Relaxed structures from a DFT study of the superlattice extrinsic stacking fault on (1 1 1) with displacement vector 1/3[-1 -1 2] on each of two planes in L12 Al3Li

They can include metastable forms and reference structures, such as a clean host or a free molecule. Learned potentials proposed many of the starting structures, and made any amorphous part.

The faulted cell (60 Al and 20 Li atoms), relaxed in r2SCAN:
80
Lattice="5.6582 0 0.0018 2.8291 4.9001 -0.0005 0.0143 -0.013 46.2472" pbc="T T T"
Li 0 0 0
Al 2.829 0 0
Al 1.415 2.45 0
Al 4.244 2.45 0
Li 2.83 1.631 2.307
Al 5.659 1.632 2.311
Al 4.245 4.081 2.311
Al 7.075 4.081 2.311
Al 1.416 0.811 4.617
Al 4.247 0.811 4.617
Al 2.832 3.264 4.616
Li 5.661 3.262 4.624
Al 1.416 2.444 6.936
Al 4.249 2.446 6.935
Li 2.832 4.894 6.93
Al 5.661 4.894 6.935
Al 5.665 1.637 9.241
Al 4.258 4.075 9.242
Al 7.071 4.074 9.241
Li 2.835 1.628 9.251
Al 1.422 2.443 11.56
Al 4.251 2.443 11.562
Li 2.837 4.893 11.559
Al 5.666 4.893 11.562
Al 1.432 0.812 13.883
Al 4.245 0.811 13.882
Al 2.837 3.249 13.883
Li 5.667 3.258 13.873
Al 1.428 2.441 16.188
Al 4.253 2.44 16.188
Li 2.841 4.891 16.193
Al 5.67 4.892 16.188
Li 2.841 1.623 18.499
Al 5.67 1.621 18.508
Al 4.255 4.075 18.507
Al 7.086 4.075 18.506
Al 1.427 0.805 20.813
Al 4.257 0.805 20.813
Al 2.843 3.255 20.813
Li 5.672 3.255 20.816
Al 1.429 2.437 23.124
Al 4.258 2.437 23.124
Li 2.843 4.887 23.123
Al 5.672 4.887 23.123
Li 2.844 1.619 25.431
Al 5.673 1.619 25.434
Al 4.259 4.069 25.434
Al 7.089 4.069 25.435
Al 1.43 0.799 27.741
Al 4.261 0.8 27.741
Al 2.846 3.253 27.739
Li 5.675 3.251 27.748
Al 1.43 2.433 30.057
Al 4.263 2.435 30.059
Li 2.846 4.883 30.052
Al 5.675 4.882 30.059
Li 2.849 1.616 32.374
Al 5.679 1.625 32.365
Al 4.271 4.063 32.365
Al 7.084 4.062 32.365
Al 1.435 2.431 34.685
Al 4.265 2.431 34.685
Li 2.85 4.881 34.686
Al 5.679 4.882 34.685
Al 1.445 0.801 37.006
Al 4.258 0.799 37.006
Al 2.85 3.238 37.006
Li 5.681 3.246 36.997
Al 1.441 2.43 39.31
Al 4.267 2.428 39.312
Li 2.854 4.88 39.315
Al 5.684 4.88 39.312
Li 2.855 1.612 41.623
Al 5.684 1.61 41.632
Al 4.268 4.063 41.63
Al 7.099 4.063 41.63
Al 1.441 0.793 43.936
Al 4.271 0.793 43.937
Al 2.857 3.243 43.937
Li 5.686 3.243 43.94
